Relaxed point defects in CdIn2Se4 (R-3m)

Each is one defect in a periodic cell, named by the atoms that it adds and removes. Nearby atoms may have rearranged, and its site needn't be the most stable one. Unless it was free, the lattice is the bulk crystal's, which may come from another functional.

Cd in place of one In atom (Cd8In13Se28, charge -1), relaxed in r2SCAN+rVV10:
49
Lattice="-10.2969 3.567 0 -2.0594 10.7009 0 0 -4.756 -13.3399" pbc="T T T"
Se -8.237 0.003 -11.888
Se -4.129 -0.004 -11.879
Se -10.288 3.566 -11.88
Se -6.153 3.558 -11.915
Se -2.064 3.583 -11.869
Se -8.258 7.116 -11.917
Se -4.126 7.166 -11.906
In -8.24 0.003 -9.382
In -4.127 0.002 -9.381
In -10.294 3.571 -9.382
In -6.179 3.569 -9.412
In -2.067 3.578 -9.369
In -8.242 7.134 -9.414
In -4.123 7.144 -9.401
Se -2.065 -1.185 -8.195
Se -8.232 2.384 -8.199
Se -4.137 2.382 -8.194
Se -6.188 5.944 -8.219
Se -10.295 5.952 -8.197
Se -2.073 5.963 -8.188
Se -8.247 9.499 -8.199
Se -2.049 3.503 -5.164
Se -4.163 7.149 -5.162
Se -10.245 10.722 -5.16
Se -4.114 -0.01 -5.114
Se -10.279 3.54 -5.105
Se -6.164 3.579 -5.109
Se -8.248 7.125 -5.106
In -4.084 2.382 -3.962
In -10.33 5.936 -3.951
Cd -2.056 5.936 -3.978
In -8.262 9.523 -3.958
In -4.12 9.466 -3.96
In -8.214 2.337 -3.948
In -6.157 5.966 -3.949
Se -8.233 2.384 -1.433
Se -4.12 2.372 -1.445
Se -10.291 5.934 -1.436
Se -6.184 5.942 -1.434
Se -2.059 5.945 -1.421
Se -8.232 9.509 -1.443
Se -4.116 9.517 -1.443
Cd -6.173 3.564 -0.004
Cd -2.058 3.611 -0.046
Cd -8.237 7.139 -0.007
Cd -4.078 7.114 -0.043
Cd -10.339 10.682 -0.041
Cd -6.175 10.7 -0.013
Cd -2.064 10.701 0.001

In in place of one Se atom (Cd7In15Se27, charge +1), relaxed in r2SCAN+rVV10:
49
Lattice="-10.2969 3.567 0 -2.0594 10.7009 0 0 -4.756 -13.3399" pbc="T T T"
Cd -2.076 -1.311 -13.026
Cd -4.24 2.394 -12.694
Cd -10.191 5.863 -12.66
Se -8.22 -0.01 -12.042
Se -4.194 -0.109 -11.88
Se -6.387 3.626 -11.894
Se -4.152 6.947 -11.916
Se -8.084 7.186 -11.891
Se -10.22 3.364 -11.847
Se -2.041 3.628 -11.701
In -8.221 0.028 -9.515
In -4.12 0.023 -9.354
In -6.216 3.617 -9.372
In -4.129 7.133 -9.399
In -8.221 7.182 -9.371
In -10.303 3.568 -9.33
In -2.058 3.659 -9.175
Se -2.085 -1.189 -8.214
Se -8.23 2.355 -8.219
Se -4.176 2.401 -8.199
Se -10.256 5.956 -8.183
Se -6.185 5.97 -8.189
Se -2.031 6.094 -8.173
Se -8.272 9.551 -8.228
Se -10.166 10.83 -5.356
Se -4.213 7.255 -5.344
Se -10.306 3.65 -5.169
Se -2.068 3.644 -5.223
Se -4.111 0.082 -5.102
Se -6.152 3.664 -5.144
Se -8.241 7.214 -5.117
In -8.226 2.428 -4.08
In -2.04 6.128 -4.116
In -4.09 2.481 -3.984
In -10.34 6.039 -4.017
In -6.138 6.054 -4.004
In -4.113 9.53 -4.036
In -8.276 9.618 -3.986
Se -10.446 12.875 -1.556
Se -4.03 2.396 -1.45
Se -5.938 5.932 -1.48
Se -10.425 6.027 -1.488
Se -3.988 9.239 -1.502
In -1.981 6.863 -1.399
Se -8.408 9.545 -1.449
Cd -8.163 7.032 -0.362
Cd -6.273 3.476 -0.219
Cd -6.165 10.607 -0.245
Cd -10.291 3.591 -0.101

In in place of one Se atom (Cd7In15Se27, charge +3), relaxed in r2SCAN+rVV10:
49
Lattice="-10.2969 3.567 0 -2.0594 10.7009 0 0 -4.756 -13.3399" pbc="T T T"
Cd -6.141 -1.123 -13.33
Cd -6.28 5.985 -13.318
Cd -2.111 -1.421 -12.966
Cd -4.452 2.464 -12.746
Cd -10.026 5.766 -12.619
Se -2.028 3.527 -12.111
Se -8.203 0.04 -12.046
Se -4.089 0 -11.852
Se -10.249 3.295 -11.867
Se -4.11 6.846 -11.888
Se -6.513 3.685 -11.817
Se -8.14 7.309 -11.753
In -8.206 -0.06 -9.519
In -2.057 3.475 -9.492
In -4.13 7.035 -9.362
In -4.125 -0.063 -9.313
In -10.3 3.456 -9.335
In -6.232 3.549 -9.302
In -8.209 7.113 -9.231
Se -4.102 2.364 -8.268
Se -2.005 5.84 -8.34
Se -10.343 5.876 -8.265
Se -2.077 -1.288 -8.202
Se -8.25 2.254 -8.201
Se -8.274 9.519 -8.175
Se -6.168 5.902 -8.11
Se -4.099 7.181 -5.256
Se -10.305 3.666 -5.244
Se -6.112 3.651 -5.155
Se -10.272 10.74 -5.241
Se -4.164 0.106 -5.121
Se -2.089 3.655 -5.116
Se -8.217 7.228 -5.11
In -8.221 2.456 -4.17
In -4.138 9.572 -4.144
In -10.297 6.01 -4.026
In -6.134 6.038 -4.005
In -2.045 6.015 -4.013
In -4.12 2.451 -3.893
In -8.274 9.605 -3.935
In -2.004 7.611 -1.707
Se -4.011 9.391 -1.577
Se -10.343 12.988 -1.607
Se -5.948 5.97 -1.472
Se -10.438 6.112 -1.511
Se -4.084 2.408 -1.368
Se -8.367 9.603 -1.394
Cd -8.173 7.078 -0.403
Cd -10.222 3.74 -0.184

In in place of one Se atom (Cd7In15Se27, charge -1), relaxed in r2SCAN+rVV10:
49
Lattice="-10.2969 3.567 0 -2.0594 10.7009 0 0 -4.756 -13.3399" pbc="T T T"
Cd -2.035 -1.258 -13.288
Cd -4.086 2.422 -13.282
Cd -10.32 5.962 -13.306
Cd -6.155 5.959 -13.32
Cd -2.05 5.933 -13.081
Se -4.134 -0.007 -11.982
Se -8.156 0.049 -11.89
Se -10.27 3.545 -11.927
Se -6.192 3.58 -11.926
Se -8.252 7.153 -11.942
Se -2.043 3.493 -11.778
Se -4.175 7.155 -11.781
In -4.154 0.022 -9.487
In -10.225 3.457 -9.418
In -6.144 3.676 -9.415
In -8.359 7.126 -9.433
In -8.123 0.017 -9.315
In -2.073 3.39 -9.183
In -4.267 7.304 -9.187
In -2.105 5.947 -8.333
Se -2.109 -0.95 -8.188
Se -4.281 2.282 -8.188
Se -8.126 2.438 -8.216
Se -10.239 5.771 -8.189
Se -6.357 5.994 -8.197
Se -8.107 9.446 -8.222
Se -8.257 7.135 -5.151
Se -10.322 10.689 -5.159
Se -4.108 -0.016 -5.125
Se -10.304 3.564 -5.14
Se -6.182 3.557 -5.147
Se -2.061 3.591 -5.139
Se -4.089 7.149 -5.141
In -4.129 2.369 -3.955
In -6.186 5.946 -3.985
In -8.244 9.503 -3.953
In -8.252 2.379 -3.947
In -10.301 5.939 -3.934
In -2.061 5.949 -3.895
In -4.107 9.521 -3.9
Se -4.124 2.381 -1.454
Se -6.142 5.982 -1.486
Se -8.248 9.527 -1.454
Se -8.293 2.382 -1.445
Se -10.305 5.871 -1.434
Se -2.059 5.915 -1.406
Se -4.07 9.542 -1.395
Cd -6.223 3.585 -0.068
Cd -8.242 7.117 -0.066

In in place of one Se atom (Cd7In15Se27, charge -3), relaxed in r2SCAN+rVV10:
49
Lattice="-10.2969 3.567 0 -2.0594 10.7009 0 0 -4.756 -13.3399" pbc="T T T"
Cd -6.209 -1.211 -13.313
Cd -2.044 -1.238 -13.338
Cd -8.261 2.346 -13.277
Cd -6.174 5.943 -13.3
Cd -10.321 5.953 -13.327
Cd -2.088 5.922 -13.137
Se -4.118 -0.004 -11.977
Se -8.205 0.002 -11.881
Se -2.091 3.471 -11.918
Se -10.31 3.558 -11.91
Se -6.192 3.567 -11.904
Se -8.265 7.12 -11.904
Se -4.183 7.155 -11.884
In -4.113 0.03 -9.455
In -10.261 3.528 -9.368
In -6.181 3.622 -9.366
In -8.285 7.128 -9.364
In -8.462 -0.192 -9.301
In -2.078 3.899 -9.336
In -3.824 7.024 -9.29
Se -2.092 -1.093 -8.271
Se -8.182 2.359 -8.277
Se -4.166 2.36 -8.296
Se -10.318 5.887 -8.281
Se -6.217 6.002 -8.281
Se -8.156 9.506 -8.28
In -2.034 5.951 -7.415
Se -4.121 -0.019 -5.178
Se -10.285 3.556 -5.156
Se -6.186 3.613 -5.153
Se -2.071 3.577 -5.178
Se -4.109 7.134 -5.166
Se -8.282 7.159 -5.135
Se -10.232 10.739 -5.089
In -4.134 2.37 -3.978
In -6.202 6.001 -3.956
In -2.033 5.954 -3.985
In -4.128 9.513 -3.968
In -8.212 2.425 -3.928
In -10.332 5.927 -3.95
In -8.202 9.521 -3.914
Se -4.14 2.358 -1.469
Se -6.219 5.932 -1.452
Se -2.065 5.914 -1.492
Se -4.106 9.533 -1.469
Se -8.285 2.398 -1.436
Se -10.286 5.888 -1.449
Se -8.239 9.49 -1.417
Cd -4.143 7.147 -0.023

In in place of one Se atom (Cd7In15Se27, charge +2, atomic moments summing to 0.6 μB), relaxed in r2SCAN+rVV10:
49
Lattice="-10.2969 3.567 0 -2.0594 10.7009 0 0 -4.756 -13.3399" pbc="T T T"
Cd -2.095 -1.385 -12.983
Cd -4.35 2.429 -12.738
Cd -10.092 5.831 -12.644
Se -8.215 -0.001 -12.036
Se -4.144 -0.055 -11.885
Se -10.244 3.344 -11.862
Se -2.033 3.574 -11.893
Se -6.446 3.661 -11.858
Se -4.134 6.886 -11.891
Se -8.085 7.25 -11.825
In -8.219 0.002 -9.508
In -4.131 7.1 -9.37
In -4.123 -0.001 -9.348
In -10.305 3.536 -9.336
In -6.218 3.598 -9.337
In -2.059 3.599 -9.329
In -8.217 7.161 -9.302
Se -2.085 -1.217 -8.214
Se -8.243 2.328 -8.217
Se -4.139 2.393 -8.23
Se -10.3 5.934 -8.217
Se -2.02 5.993 -8.232
Se -8.267 9.552 -8.208
Se -6.18 5.948 -8.147
Se -4.16 7.195 -5.305
Se -10.217 10.764 -5.303
Se -10.311 3.645 -5.208
Se -6.13 3.644 -5.155
Se -2.078 3.639 -5.168
Se -4.135 0.069 -5.111
Se -8.233 7.206 -5.109
In -8.225 2.427 -4.139
In -2.045 6.057 -4.077
In -4.122 9.526 -4.088
In -10.321 6.008 -4.014
In -6.141 6.028 -4
In -8.276 9.596 -3.956
In -4.105 2.445 -3.945
Se -10.397 12.951 -1.595
Se -5.965 5.952 -1.471
Se -10.438 6.063 -1.493
In -1.949 7.286 -1.536
Se -3.982 9.287 -1.54
Se -4.057 2.39 -1.415
Se -8.394 9.563 -1.417
Cd -8.184 7.045 -0.338
Cd -10.268 3.667 -0.15
Cd -6.206 3.551 -0.114
Cd -6.217 10.662 -0.142

In in place of one Se atom (Cd7In15Se27, charge -2, atomic moments summing to 0.6 μB), loosely relaxed in r2SCAN+rVV10:
49
Lattice="-10.2969 3.567 0 -2.0594 10.7009 0 0 -4.756 -13.3399" pbc="T T T"
Cd -6.201 -1.209 -13.313
Cd -8.259 2.356 -13.253
Cd -2.066 5.944 -13.173
Se -4.11 -0.006 -11.955
Se -2.091 3.5 -11.952
Se -8.197 0.011 -11.876
Se -10.314 3.583 -11.899
Se -6.19 3.572 -11.886
Se -8.238 7.119 -11.912
Se -4.179 7.148 -11.92
In -4.053 -0.058 -9.438
In -6.203 3.546 -9.356
In -10.31 3.601 -9.365
In -2.25 3.926 -9.432
In -3.922 6.814 -9.384
In -8.293 7.148 -9.381
In -8.432 -0.153 -9.3
Se -2.025 -1.287 -8.305
Se -4.135 2.312 -8.287
Se -6.253 5.944 -8.26
Se -10.423 6.024 -8.318
Se -8.152 9.515 -8.262
Se -8.254 2.411 -8.243
In -2.002 5.973 -7.333
Se -4.104 0.002 -5.189
Se -10.279 3.584 -5.158
Se -6.17 3.612 -5.159
Se -2.05 3.597 -5.138
Se -4.086 7.136 -5.144
Se -8.256 7.156 -5.143
Se -10.23 10.744 -5.056
In -4.131 2.379 -3.974
In -4.118 9.534 -3.974
In -8.21 2.451 -3.931
In -10.298 5.943 -3.933
In -6.183 5.992 -3.948
In -2.025 5.968 -3.921
In -8.173 9.515 -3.929
Se -4.133 2.371 -1.469
Se -4.095 9.525 -1.476
Se -8.271 2.398 -1.438
Se -10.284 5.917 -1.432
Se -6.224 5.928 -1.445
Se -2.067 5.94 -1.437
Se -8.228 9.479 -1.429
Cd -2.047 3.548 -0.005
Cd -4.176 7.146 -0.027
Cd -10.283 10.71 -0.001
Cd -6.17 10.684 -0.012

In in place of one Cd atom (Cd6In15Se28, charge +1), relaxed in r2SCAN+rVV10:
49
Lattice="-10.2969 3.567 0 -2.0594 10.7009 0 0 -4.756 -13.3399" pbc="T T T"
Se -8.264 -0.012 -11.925
Se -4.121 0.01 -11.889
Se -10.304 3.559 -11.917
Se -6.173 3.562 -11.913
Se -2.057 3.605 -11.925
Se -8.239 7.149 -11.913
Se -4.093 7.113 -11.926
In -8.255 -0.005 -9.392
In -4.122 0.006 -9.38
In -10.302 3.567 -9.409
In -6.174 3.572 -9.403
In -2.064 3.586 -9.391
In -8.239 7.143 -9.403
In -4.108 7.129 -9.392
Se -2.062 -1.199 -8.22
Se -8.242 2.377 -8.231
Se -4.117 2.39 -8.213
Se -10.307 5.948 -8.234
Se -2.067 5.947 -8.199
Se -6.181 5.951 -8.225
Se -8.255 9.518 -8.217
Se -10.296 3.552 -5.153
Se -4.105 -0.016 -5.136
Se -6.179 3.549 -5.123
Se -2.052 3.554 -5.118
Se -8.244 7.113 -5.134
Se -4.118 7.125 -5.123
Se -10.299 10.699 -5.127
In -8.254 2.374 -3.958
In -10.298 5.911 -3.961
In -8.236 9.497 -3.969
In -4.107 9.504 -3.961
In -4.119 2.359 -3.947
In -6.184 5.931 -3.95
In -2.06 5.934 -3.94
Se -8.238 9.506 -1.461
Se -8.261 2.396 -1.424
Se -4.115 2.36 -1.437
Se -10.302 5.908 -1.427
Se -6.183 5.947 -1.439
Se -2.051 5.949 -1.432
Se -4.087 9.527 -1.426
In -10.293 3.57 -0.006
Cd -6.148 3.575 -0.008
Cd -2.082 3.584 -0.001
Cd -4.127 7.121 -0.006
Cd -8.23 7.151 -0.014
Cd -10.281 10.685 0
Cd -6.205 10.69 -0.002
